Relaxed structures from a DFT study of S substituting for W at the (103)[010] symmetric tilt grain boundary in C11b WSi2

They can include metastable forms and reference structures, such as a clean host or a free molecule. Learned potentials proposed many of the starting structures, and made any amorphous part.

A periodic cell (SSi140W69), relaxed in r2SCAN with the first 15 atoms held:
210
Lattice="8.029 -6.1993 0 8.029 6.1993 0 0 0 28.3494" pbc="T T T"
Si 8.029 -5.702 0
W 6.423 -3.681 0
W 9.635 -3.681 0
Si 4.817 -1.635 0
Si 8.029 -1.635 0
Si 11.241 -1.635 0
Si 3.212 0.497 0
Si 6.423 0.497 0
Si 9.635 0.497 0
Si 12.846 0.497 0
W 4.817 2.518 0
W 8.029 2.518 0
W 11.241 2.518 0
Si 6.423 4.564 0
Si 9.635 4.564 0
Si 8.029 -4.107 2.024
Si 3.212 -2.024 2.021
Si 6.423 -2.024 2.021
Si 9.635 -2.024 2.021
Si 12.846 -2.024 2.021
W 1.605 0.031 2.038
W 4.817 0.031 2.038
W 8.028 0.031 2.038
W 11.24 0.031 2.038
W 14.452 0.031 2.038
Si 3.212 2.092 2.025
Si 6.423 2.092 2.025
Si 9.634 2.092 2.025
Si 12.846 2.092 2.025
Si 8.029 4.175 2.021
W 4.817 -2.453 4.044
W 8.029 -2.453 4.044
W 11.241 -2.452 4.044
Si 3.211 -0.397 4.04
Si 6.423 -0.397 4.041
Si 9.634 -0.397 4.041
Si 12.846 -0.397 4.04
W 6.424 3.747 4.044
W 9.633 3.747 4.045
Si 8.029 5.803 4.04
Si 6.423 -4.512 4.053
Si 9.635 -4.512 4.053
Si 4.818 1.687 4.054
Si 8.029 1.686 4.055
Si 11.24 1.687 4.054
W 8.029 -4.947 6.065
Si 6.421 -2.886 6.051
Si 9.636 -2.885 6.051
Si 1.607 -0.806 6.073
Si 4.817 -0.806 6.072
Si 8.029 -0.805 6.072
Si 11.241 -0.806 6.072
Si 14.451 -0.806 6.072
W 3.212 1.254 6.061
W 6.424 1.253 6.066
W 9.633 1.253 6.066
W 12.845 1.254 6.061
Si 4.819 3.314 6.053
Si 8.029 3.313 6.054
Si 11.238 3.314 6.053
Si 4.81 -3.296 8.087
Si 8.029 -3.295 8.081
Si 11.247 -3.296 8.087
W 3.209 -1.238 8.08
W 6.421 -1.238 8.078
W 9.637 -1.238 8.078
W 12.848 -1.238 8.08
Si 1.611 0.82 8.071
Si 4.815 0.821 8.073
Si 8.029 0.818 8.079
Si 11.242 0.821 8.073
Si 14.447 0.82 8.071
Si 6.423 2.895 8.1
Si 9.635 2.895 8.1
W 8.029 4.958 8.084
Si 8.029 -5.814 10.084
W 6.416 -3.727 10.089
W 9.641 -3.727 10.089
Si 4.814 -1.671 10.096
Si 8.028 -1.668 10.087
Si 11.243 -1.671 10.096
Si 3.227 0.405 10.113
Si 6.412 0.413 10.109
Si 9.645 0.413 10.109
Si 12.83 0.405 10.113
W 4.818 2.47 10.101
W 8.028 2.454 10.124
W 11.239 2.47 10.101
Si 6.42 4.517 10.097
Si 9.636 4.517 10.097
Si 8.028 -4.223 11.97
Si 3.218 -2.076 12.129
Si 12.839 -2.076 12.129
Si 6.379 -2.027 12.104
Si 9.678 -2.027 12.104
W 1.618 -0.025 12.108
W 4.805 -0.007 12.115
W 8.028 -0.017 12.112
W 11.251 -0.007 12.117
W 14.44 -0.025 12.108
Si 3.202 2.051 12.135
Si 12.855 2.05 12.135
Si 8.028 4.118 12.147
Si 6.405 2.036 12.151
Si 9.651 2.036 12.151
Si 6.293 -4.707 14.175
Si 9.765 -4.707 14.175
S 8.029 -3.401 14.175
W 4.819 -2.502 14.175
W 11.239 -2.501 14.175
Si 6.644 -0.669 14.176
Si 9.414 -0.668 14.175
Si 3.253 -0.511 14.174
Si 12.804 -0.511 14.175
Si 4.82 1.628 14.174
Si 11.237 1.628 14.175
Si 8.029 1.656 14.175
W 6.41 3.703 14.175
W 9.647 3.703 14.175
Si 8.028 5.738 14.175
Si 3.218 -2.076 16.221
Si 12.84 -2.076 16.221
Si 6.38 -2.028 16.246
Si 9.679 -2.028 16.246
W 1.618 -0.025 16.242
W 4.807 -0.007 16.232
W 8.03 -0.016 16.239
W 11.252 -0.007 16.233
W 14.441 -0.025 16.242
Si 6.406 2.036 16.199
Si 9.652 2.036 16.199
Si 3.202 2.05 16.215
Si 12.855 2.05 16.215
Si 8.029 4.118 16.203
Si 8.029 -4.223 16.379
Si 3.228 0.404 18.236
Si 6.412 0.413 18.24
Si 9.646 0.413 18.241
Si 12.83 0.404 18.237
W 4.819 2.47 18.248
W 8.029 2.454 18.226
W 11.24 2.47 18.248
Si 8.029 -5.815 18.265
W 6.416 -3.727 18.26
W 9.642 -3.727 18.26
Si 4.814 -1.671 18.253
Si 8.029 -1.669 18.263
Si 11.243 -1.671 18.254
Si 6.421 4.517 18.253
Si 9.637 4.517 18.253
Si 4.811 -3.297 20.263
Si 8.029 -3.295 20.269
Si 11.248 -3.297 20.263
W 3.21 -1.238 20.27
W 6.421 -1.238 20.271
W 9.637 -1.238 20.272
W 12.849 -1.238 20.27
Si 1.611 0.82 20.279
Si 4.815 0.821 20.276
Si 8.029 0.817 20.27
Si 11.243 0.821 20.276
Si 14.447 0.82 20.279
Si 6.423 2.895 20.25
Si 9.635 2.895 20.25
W 8.029 4.958 20.266
W 8.029 -4.947 22.285
Si 6.422 -2.885 22.298
Si 9.636 -2.885 22.298
Si 1.607 -0.806 22.277
Si 4.817 -0.806 22.277
Si 8.029 -0.805 22.277
Si 11.241 -0.806 22.278
Si 14.451 -0.806 22.277
W 3.213 1.254 22.288
W 6.424 1.254 22.283
W 9.633 1.254 22.284
W 12.845 1.255 22.288
Si 4.82 3.314 22.297
Si 8.029 3.313 22.296
Si 11.238 3.314 22.297
Si 6.423 -4.512 24.296
Si 9.635 -4.512 24.296
W 4.817 -2.452 24.306
W 8.029 -2.453 24.305
W 11.241 -2.452 24.306
Si 3.212 -0.397 24.309
Si 6.423 -0.396 24.308
Si 9.635 -0.396 24.308
Si 12.846 -0.397 24.309
Si 4.819 1.688 24.295
Si 8.029 1.687 24.294
Si 11.24 1.688 24.295
W 6.424 3.747 24.305
W 9.634 3.747 24.305
Si 8.029 5.803 24.309
Si 8.029 -4.106 26.325
Si 3.212 -2.024 26.328
Si 6.423 -2.024 26.328
Si 9.635 -2.024 26.328
Si 12.847 -2.024 26.328
W 1.605 0.031 26.312
W 4.817 0.031 26.311
W 8.029 0.031 26.311
W 11.24 0.031 26.311
W 14.452 0.031 26.312
Si 3.212 2.093 26.325
Si 6.423 2.093 26.325
Si 9.635 2.093 26.325
Si 12.847 2.093 26.325
Si 8.029 4.175 26.328

A periodic cell (SSi140W69), relaxed in r2SCAN with the first 15 atoms held:
210
Lattice="8.029 -6.1993 0 8.029 6.1993 0 0 0 28.3494" pbc="T T T"
Si 8.029 -5.702 0
W 6.423 -3.681 0
W 9.635 -3.681 0
Si 4.817 -1.635 0
Si 8.029 -1.635 0
Si 11.241 -1.635 0
Si 3.212 0.497 0
Si 6.423 0.497 0
Si 9.635 0.497 0
Si 12.846 0.497 0
W 4.817 2.518 0
W 8.029 2.518 0
W 11.241 2.518 0
Si 6.423 4.564 0
Si 9.635 4.564 0
Si 8.029 -4.109 2.027
Si 3.211 -2.025 2.023
Si 6.423 -2.025 2.023
Si 9.635 -2.025 2.023
Si 12.847 -2.025 2.024
W 1.605 0.029 2.045
W 4.817 0.029 2.045
W 8.029 0.028 2.045
W 11.24 0.029 2.044
W 14.452 0.029 2.046
Si 3.212 2.09 2.027
Si 6.423 2.09 2.027
Si 9.635 2.09 2.027
Si 12.846 2.091 2.027
Si 8.029 4.174 2.024
Si 3.211 -0.4 4.045
Si 6.423 -0.4 4.045
Si 9.635 -0.4 4.045
Si 12.848 -0.4 4.045
Si 8.029 5.801 4.047
Si 6.423 -4.516 4.059
Si 9.636 -4.516 4.059
W 4.816 -2.456 4.051
W 8.029 -2.457 4.053
W 11.242 -2.456 4.051
Si 4.819 1.684 4.06
Si 8.029 1.684 4.06
Si 11.239 1.684 4.06
W 6.424 3.743 4.053
W 9.634 3.743 4.053
W 8.029 -4.952 6.081
Si 6.424 -2.891 6.056
Si 9.634 -2.891 6.056
Si 1.605 -0.814 6.082
Si 4.817 -0.811 6.074
Si 8.029 -0.809 6.075
Si 11.241 -0.811 6.074
Si 14.452 -0.815 6.082
W 3.21 1.249 6.076
W 6.423 1.247 6.078
W 9.635 1.247 6.077
W 12.848 1.249 6.076
Si 4.819 3.307 6.058
Si 8.029 3.307 6.06
Si 11.239 3.307 6.058
Si 4.82 -3.304 8.094
Si 8.028 -3.301 8.113
Si 11.238 -3.304 8.094
W 3.21 -1.247 8.089
W 6.418 -1.247 8.095
W 9.639 -1.248 8.095
W 12.847 -1.247 8.089
Si 1.602 0.815 8.082
Si 4.814 0.809 8.077
Si 8.029 0.803 8.091
Si 11.244 0.809 8.077
Si 14.455 0.815 8.082
Si 6.427 2.881 8.115
Si 9.63 2.881 8.115
W 8.029 4.941 8.107
Si 8.028 -5.796 10.118
W 6.426 -3.73 10.117
W 9.631 -3.73 10.117
Si 4.81 -1.691 10.103
Si 8.028 -1.667 10.118
Si 11.247 -1.691 10.103
Si 3.199 0.415 10.1
Si 6.35 0.367 10.091
Si 9.708 0.367 10.091
Si 12.858 0.415 10.1
W 4.813 2.465 10.12
W 11.244 2.465 10.12
Si 6.413 4.529 10.1
Si 9.644 4.529 10.1
W 8.028 2.423 10.15
Si 3.244 -2.034 12.147
Si 12.812 -2.035 12.147
W 1.622 -0.017 12.109
W 4.797 -0.023 12.149
W 11.259 -0.023 12.149
W 14.434 -0.017 12.109
Si 3.175 2.065 12.147
Si 12.882 2.065 12.147
Si 8.028 -4.165 12.151
Si 6.48 -2.019 12.158
Si 9.577 -2.019 12.158
S 8.028 0.871 12.178
Si 6.234 2.148 12.173
Si 9.823 2.149 12.173
Si 8.028 4.164 12.152
Si 6.422 -4.573 14.175
Si 9.635 -4.573 14.175
W 4.799 -2.523 14.188
W 8.029 -2.547 14.178
W 11.259 -2.523 14.188
Si 3.224 -0.459 14.198
Si 6.332 -0.522 14.195
Si 9.725 -0.522 14.195
Si 12.833 -0.459 14.198
Si 4.811 1.631 14.21
Si 11.247 1.631 14.21
W 6.406 3.729 14.176
W 9.652 3.729 14.176
Si 8.029 5.744 14.181
Si 8.029 1.82 14.305
W 8.029 0.014 16.065
Si 8.028 -4.171 16.201
Si 3.219 -2.071 16.219
Si 6.419 -2.091 16.199
Si 9.638 -2.091 16.198
Si 12.838 -2.071 16.219
W 1.613 -0.016 16.231
W 14.446 -0.016 16.232
Si 3.208 2.037 16.224
Si 12.849 2.037 16.224
Si 6.386 2.056 16.235
Si 9.671 2.056 16.235
Si 8.029 4.142 16.224
W 4.825 -0.019 16.257
W 11.234 -0.019 16.257
Si 8.029 -5.786 18.238
W 6.428 -3.724 18.232
W 9.63 -3.724 18.232
Si 8.029 -1.669 18.234
Si 3.207 0.412 18.243
Si 6.424 0.411 18.23
Si 9.634 0.411 18.23
Si 12.85 0.412 18.243
W 4.818 2.471 18.239
W 8.029 2.459 18.226
W 11.239 2.471 18.24
Si 4.817 -1.674 18.253
Si 11.24 -1.673 18.253
Si 6.418 4.532 18.255
Si 9.639 4.532 18.255
Si 8.029 -3.296 20.249
W 6.43 -1.235 20.248
W 9.628 -1.235 20.248
Si 4.82 -3.296 20.251
Si 11.238 -3.296 20.251
W 3.212 -1.236 20.262
W 12.845 -1.236 20.263
Si 1.605 0.824 20.27
Si 4.819 0.821 20.269
Si 8.029 0.825 20.268
Si 11.239 0.821 20.269
Si 14.453 0.824 20.27
Si 6.424 2.903 20.251
Si 9.633 2.903 20.251
W 8.029 4.962 20.257
W 8.029 -4.942 22.274
Si 6.424 -2.881 22.291
Si 9.634 -2.881 22.291
Si 1.606 -0.803 22.272
Si 4.819 -0.802 22.271
Si 8.029 -0.801 22.271
Si 11.239 -0.802 22.271
Si 14.452 -0.803 22.272
W 3.211 1.257 22.276
W 6.424 1.256 22.274
W 9.634 1.256 22.274
W 12.847 1.257 22.276
Si 4.817 3.317 22.292
Si 8.029 3.318 22.292
Si 11.241 3.318 22.291
Si 6.423 -4.509 24.29
Si 9.635 -4.509 24.29
W 4.818 -2.45 24.298
W 8.029 -2.449 24.297
W 11.24 -2.45 24.298
Si 3.212 -0.393 24.304
Si 6.423 -0.393 24.303
Si 9.635 -0.393 24.303
Si 12.846 -0.393 24.304
Si 4.818 1.69 24.29
Si 8.029 1.691 24.29
Si 11.24 1.69 24.29
W 6.423 3.749 24.299
W 9.635 3.749 24.299
Si 8.029 5.807 24.304
Si 8.029 -4.105 26.322
Si 3.212 -2.021 26.325
Si 6.424 -2.021 26.326
Si 9.635 -2.021 26.326
Si 12.846 -2.021 26.325
W 1.605 0.033 26.305
W 4.817 0.033 26.306
W 8.028 0.032 26.305
W 11.24 0.033 26.306
W 14.451 0.032 26.306
Si 3.212 2.094 26.322
Si 6.423 2.094 26.322
Si 9.635 2.094 26.322
Si 12.846 2.094 26.322
Si 8.029 4.178 26.326

A periodic cell (SSi140W69), relaxed in r2SCAN with the first 15 atoms held:
210
Lattice="8.029 -6.1993 0 8.029 6.1993 0 0 0 28.3494" pbc="T T T"
Si 8.029 -5.702 0
W 6.423 -3.681 0
W 9.635 -3.681 0
Si 4.817 -1.635 0
Si 8.029 -1.635 0
Si 11.241 -1.635 0
Si 3.212 0.497 0
Si 6.423 0.497 0
Si 9.635 0.497 0
Si 12.846 0.497 0
W 4.817 2.518 0
W 8.029 2.518 0
W 11.241 2.518 0
Si 6.423 4.564 0
Si 9.635 4.564 0
Si 8.028 -4.107 2.028
Si 3.211 -2.024 2.025
Si 6.423 -2.023 2.025
Si 9.634 -2.023 2.025
Si 12.846 -2.024 2.025
W 1.603 0.03 2.046
W 4.816 0.03 2.045
W 8.027 0.029 2.049
W 11.238 0.03 2.044
W 14.451 0.031 2.046
Si 3.211 2.092 2.027
Si 6.423 2.091 2.027
Si 9.634 2.091 2.027
Si 12.846 2.092 2.027
Si 8.028 4.175 2.024
Si 3.211 -0.398 4.047
Si 6.422 -0.398 4.048
Si 9.635 -0.398 4.048
Si 12.846 -0.398 4.047
Si 8.028 5.801 4.044
Si 6.422 -4.514 4.061
Si 9.635 -4.514 4.061
W 4.819 -2.453 4.054
W 8.029 -2.453 4.061
W 11.237 -2.453 4.054
Si 4.817 1.685 4.061
Si 8.028 1.686 4.061
Si 11.239 1.686 4.06
W 6.423 3.744 4.053
W 9.634 3.744 4.053
W 8.028 -4.951 6.076
Si 6.419 -2.884 6.064
Si 9.638 -2.884 6.064
Si 1.605 -0.814 6.079
Si 4.815 -0.805 6.082
Si 8.028 -0.8 6.085
Si 11.242 -0.805 6.082
Si 14.452 -0.814 6.079
W 6.42 1.249 6.077
W 9.636 1.248 6.077
W 3.208 1.252 6.075
W 12.848 1.252 6.075
Si 4.814 3.311 6.057
Si 8.028 3.307 6.061
Si 11.243 3.311 6.057
Si 4.812 -3.308 8.11
Si 8.029 -3.347 8.077
Si 11.245 -3.308 8.11
W 3.216 -1.242 8.088
W 6.434 -1.233 8.128
W 9.623 -1.233 8.128
W 12.841 -1.242 8.088
Si 1.609 0.801 8.079
Si 4.818 0.819 8.088
Si 8.029 0.824 8.097
Si 11.239 0.82 8.088
Si 14.448 0.801 8.079
Si 6.414 2.897 8.1
Si 9.643 2.897 8.1
W 8.028 4.937 8.098
Si 8.028 -1.817 10.004
Si 8.028 -5.813 10.116
W 6.412 -3.761 10.123
W 9.646 -3.761 10.123
Si 4.812 -1.662 10.107
Si 11.245 -1.663 10.108
Si 3.21 0.398 10.102
Si 12.847 0.398 10.102
Si 6.377 0.478 10.134
Si 9.681 0.479 10.134
W 4.797 2.474 10.108
W 8.029 2.465 10.121
W 11.26 2.474 10.108
Si 6.415 4.513 10.108
Si 9.642 4.513 10.108
Si 6.247 -2.203 12.142
Si 9.811 -2.203 12.142
S 8.029 -0.888 12.102
W 1.621 -0.027 12.115
W 4.793 -0.012 12.141
W 11.265 -0.012 12.141
W 14.437 -0.027 12.115
Si 8.029 4.129 12.145
Si 8.029 -4.204 12.155
Si 3.171 -2.116 12.151
Si 12.886 -2.116 12.151
Si 3.248 1.986 12.153
Si 6.508 1.96 12.172
Si 9.548 1.959 12.173
Si 12.81 1.986 12.153
Si 8.029 1.691 14.137
Si 6.425 -4.577 14.181
Si 9.633 -4.577 14.181
W 4.81 -2.518 14.176
W 8.03 -2.532 14.166
W 11.249 -2.518 14.176
Si 3.2 -0.481 14.19
Si 6.299 -0.453 14.246
Si 9.76 -0.453 14.246
Si 12.858 -0.482 14.189
Si 4.809 1.656 14.187
Si 11.249 1.656 14.188
W 6.424 3.713 14.185
W 9.635 3.713 14.185
Si 8.029 5.731 14.175
W 8.03 -0.01 16.115
Si 8.029 -4.163 16.206
Si 3.202 -2.075 16.22
Si 6.42 -2.093 16.201
Si 9.639 -2.093 16.202
Si 12.858 -2.075 16.22
W 1.609 -0.013 16.229
W 4.819 -0.022 16.248
W 11.241 -0.022 16.248
W 14.451 -0.013 16.229
Si 3.213 2.033 16.214
Si 6.429 2.049 16.201
Si 9.629 2.049 16.201
Si 12.846 2.033 16.213
Si 8.03 4.131 16.211
Si 8.03 -5.788 18.236
W 6.429 -3.725 18.231
W 9.631 -3.725 18.231
Si 4.817 -1.675 18.249
Si 8.029 -1.665 18.236
Si 11.242 -1.676 18.249
Si 3.2 0.414 18.242
Si 6.422 0.407 18.224
Si 9.638 0.407 18.224
Si 12.859 0.414 18.242
W 4.817 2.465 18.228
W 8.03 2.454 18.222
W 11.243 2.465 18.228
Si 6.424 4.525 18.248
Si 9.636 4.525 18.248
Si 4.818 -3.299 20.245
Si 8.03 -3.299 20.244
Si 11.242 -3.299 20.245
W 6.427 -1.237 20.249
W 9.633 -1.237 20.25
Si 6.425 2.899 20.244
Si 9.635 2.899 20.244
W 3.212 -1.239 20.258
W 12.848 -1.239 20.258
Si 1.605 0.822 20.268
Si 4.82 0.819 20.264
Si 8.03 0.821 20.264
Si 11.24 0.818 20.264
Si 14.454 0.822 20.268
W 8.03 4.958 20.254
W 8.03 -4.945 22.274
Si 6.424 -2.884 22.288
Si 9.635 -2.884 22.288
Si 1.607 -0.806 22.269
Si 4.818 -0.804 22.268
Si 8.03 -0.804 22.268
Si 11.241 -0.804 22.268
Si 14.453 -0.806 22.269
W 3.213 1.254 22.273
W 6.424 1.254 22.272
W 9.635 1.254 22.272
W 12.847 1.254 22.273
Si 4.818 3.315 22.288
Si 8.03 3.314 22.288
Si 11.241 3.315 22.288
Si 6.424 -4.511 24.288
Si 9.636 -4.511 24.288
W 4.819 -2.452 24.297
W 8.03 -2.451 24.296
W 11.241 -2.452 24.297
Si 3.213 -0.395 24.302
Si 6.424 -0.395 24.302
Si 9.636 -0.395 24.302
Si 12.847 -0.395 24.302
Si 4.819 1.689 24.288
Si 8.03 1.689 24.288
Si 11.242 1.689 24.288
W 6.424 3.748 24.297
W 9.636 3.748 24.297
Si 8.03 5.805 24.302
Si 8.03 -4.107 26.321
Si 3.213 -2.022 26.324
Si 6.424 -2.023 26.324
Si 9.636 -2.022 26.324
Si 12.847 -2.023 26.324
W 1.607 0.032 26.306
W 4.819 0.032 26.304
W 8.03 0.031 26.306
W 11.242 0.032 26.304
W 14.453 0.032 26.305
Si 3.213 2.093 26.321
Si 6.424 2.093 26.321
Si 9.636 2.093 26.321
Si 12.847 2.093 26.321
Si 8.03 4.177 26.325

A slab (SSi140W69), relaxed in r2SCAN with the first 15 atoms held:
210
Lattice="8.029 -6.1993 0 8.029 6.1993 0 0 0 39.41" pbc="T T F"
Si 8.028 -5.709 20.717
W 6.422 -3.69 20.716
W 9.634 -3.69 20.716
Si 4.816 -1.646 20.717
Si 8.028 -1.646 20.717
Si 11.24 -1.646 20.717
Si 3.211 0.49 20.717
Si 6.422 0.49 20.717
Si 9.634 0.49 20.717
Si 12.845 0.49 20.717
W 4.816 2.509 20.716
W 8.028 2.509 20.716
W 11.24 2.509 20.716
Si 6.422 4.553 20.717
Si 9.634 4.553 20.717
Si 3.216 -0.507 6.495
Si 6.427 -0.507 6.495
Si 9.639 -0.507 6.495
Si 12.851 -0.507 6.495
Si 8.033 5.692 6.495
Si 6.42 -4.493 6.586
Si 9.631 -4.493 6.586
Si 4.814 1.707 6.586
Si 8.025 1.707 6.586
Si 11.237 1.707 6.586
W 4.82 -2.531 6.668
W 8.032 -2.531 6.668
W 11.244 -2.531 6.668
W 6.426 3.669 6.668
W 9.638 3.669 6.668
W 1.606 -0.009 8.55
W 4.818 -0.009 8.55
W 8.029 -0.009 8.55
W 11.241 -0.009 8.55
W 14.452 -0.009 8.55
Si 8.03 -4.151 8.563
Si 3.213 -2.096 8.561
Si 6.425 -2.096 8.561
Si 9.636 -2.096 8.561
Si 12.848 -2.096 8.561
Si 3.213 2.049 8.563
Si 6.424 2.049 8.563
Si 9.636 2.049 8.563
Si 12.847 2.049 8.563
Si 8.03 4.103 8.561
Si 8.03 -5.788 10.571
W 6.424 -3.729 10.618
W 9.635 -3.729 10.618
Si 4.818 -1.665 10.595
Si 8.03 -1.665 10.595
Si 11.241 -1.665 10.595
Si 3.212 0.412 10.571
Si 6.424 0.412 10.571
Si 9.636 0.412 10.571
Si 12.847 0.412 10.571
W 4.818 2.471 10.618
W 8.029 2.471 10.618
W 11.241 2.471 10.618
Si 6.424 4.534 10.595
Si 9.635 4.534 10.595
Si 4.818 -3.306 12.607
Si 8.03 -3.306 12.607
Si 11.241 -3.306 12.607
W 3.212 -1.243 12.62
W 6.424 -1.243 12.62
W 9.635 -1.243 12.62
W 12.847 -1.243 12.62
Si 1.606 0.816 12.62
Si 4.818 0.816 12.62
Si 8.029 0.816 12.62
Si 11.241 0.816 12.62
Si 14.453 0.816 12.62
Si 6.424 2.894 12.607
Si 9.635 2.894 12.607
W 8.03 4.956 12.62
W 8.029 -4.952 14.645
Si 6.424 -2.892 14.65
Si 9.635 -2.892 14.65
Si 1.606 -0.811 14.628
Si 4.818 -0.811 14.628
Si 8.029 -0.811 14.628
Si 11.241 -0.811 14.628
Si 14.453 -0.811 14.628
W 3.212 1.247 14.645
W 6.423 1.247 14.645
W 9.635 1.247 14.645
W 12.847 1.247 14.645
Si 4.818 3.308 14.65
Si 8.029 3.308 14.65
Si 11.241 3.308 14.65
Si 6.423 -4.521 16.652
Si 9.635 -4.521 16.652
W 4.818 -2.46 16.666
W 8.029 -2.46 16.666
W 11.241 -2.46 16.666
Si 3.212 -0.405 16.667
Si 6.423 -0.406 16.667
Si 9.635 -0.406 16.667
Si 12.846 -0.405 16.667
Si 4.817 1.678 16.652
Si 8.029 1.678 16.652
Si 11.241 1.678 16.652
W 6.423 3.74 16.666
W 9.635 3.739 16.666
Si 8.029 5.794 16.667
Si 8.029 -4.114 18.689
Si 3.212 -2.034 18.69
Si 6.423 -2.033 18.69
Si 9.635 -2.033 18.69
Si 12.846 -2.034 18.69
W 1.606 0.023 18.678
W 4.817 0.024 18.677
W 8.029 0.024 18.679
W 11.241 0.024 18.677
W 14.452 0.023 18.679
Si 3.211 2.085 18.688
Si 6.423 2.085 18.688
Si 9.635 2.085 18.689
Si 12.846 2.085 18.688
Si 8.029 4.166 18.69
Si 8.027 -4.115 22.749
Si 3.21 -2.035 22.746
Si 6.422 -2.035 22.746
Si 9.632 -2.035 22.746
Si 12.844 -2.035 22.746
Si 3.21 2.084 22.748
Si 6.422 2.084 22.747
Si 9.633 2.084 22.748
Si 12.844 2.084 22.748
Si 8.028 4.164 22.745
W 1.602 0.023 22.752
W 4.816 0.022 22.751
W 8.027 0.022 22.754
W 11.238 0.023 22.753
W 14.449 0.023 22.754
Si 6.418 -4.519 24.785
Si 9.634 -4.519 24.784
W 4.817 -2.459 24.763
W 8.026 -2.458 24.767
W 11.239 -2.459 24.762
Si 3.211 -0.405 24.767
Si 6.422 -0.405 24.769
Si 9.632 -0.405 24.77
Si 12.844 -0.404 24.768
Si 4.819 1.679 24.784
Si 8.028 1.679 24.785
Si 11.236 1.679 24.786
W 6.423 3.74 24.762
W 9.633 3.739 24.762
Si 8.027 5.797 24.766
W 8.023 -4.944 26.788
Si 6.422 -2.886 26.794
Si 9.629 -2.887 26.791
Si 1.604 -0.814 26.802
Si 4.824 -0.811 26.808
Si 8.025 -0.809 26.81
Si 11.233 -0.808 26.808
Si 14.452 -0.815 26.805
W 6.428 1.246 26.794
W 9.628 1.246 26.793
W 3.213 1.251 26.779
W 12.844 1.252 26.791
Si 4.818 3.307 26.785
Si 8.028 3.308 26.789
Si 11.241 3.305 26.788
Si 4.816 -3.293 28.834
Si 8.019 -3.287 28.85
Si 11.245 -3.29 28.81
W 3.215 -1.236 28.777
W 6.425 -1.233 28.824
W 9.62 -1.229 28.811
W 12.846 -1.229 28.781
Si 1.606 0.83 28.795
Si 4.841 0.814 28.836
Si 8.027 0.823 28.849
Si 11.216 0.814 28.84
Si 14.45 0.833 28.811
Si 6.43 2.889 28.846
Si 9.628 2.89 28.843
W 8.027 4.953 28.792
Si 8.036 -5.777 30.828
W 9.636 -3.72 30.796
Si 11.234 -1.68 30.845
Si 4.814 -1.634 30.849
Si 3.208 0.418 30.805
Si 12.835 0.407 30.831
W 4.807 2.486 30.805
W 11.246 2.486 30.813
Si 6.404 4.575 30.82
Si 9.663 4.555 30.821
W 6.437 -3.697 30.879
Si 8.039 -1.672 30.898
W 8.026 2.491 30.913
Si 6.499 0.391 30.99
Si 9.542 0.369 30.992
W 1.608 -0.018 32.711
W 14.475 0.008 32.718
Si 8.027 4.253 32.744
Si 3.115 -2.04 32.846
Si 12.952 -1.993 32.837
W 11.265 -0.078 32.756
W 4.82 0.014 32.823
Si 8.131 -4.081 32.911
Si 3.192 1.973 32.879
Si 9.811 1.984 32.928
Si 6.231 2.121 32.908
Si 5.877 -2.324 33.033
Si 9.775 -2.194 32.951
Si 12.729 1.902 32.952
S 6.268 -0.914 34.522
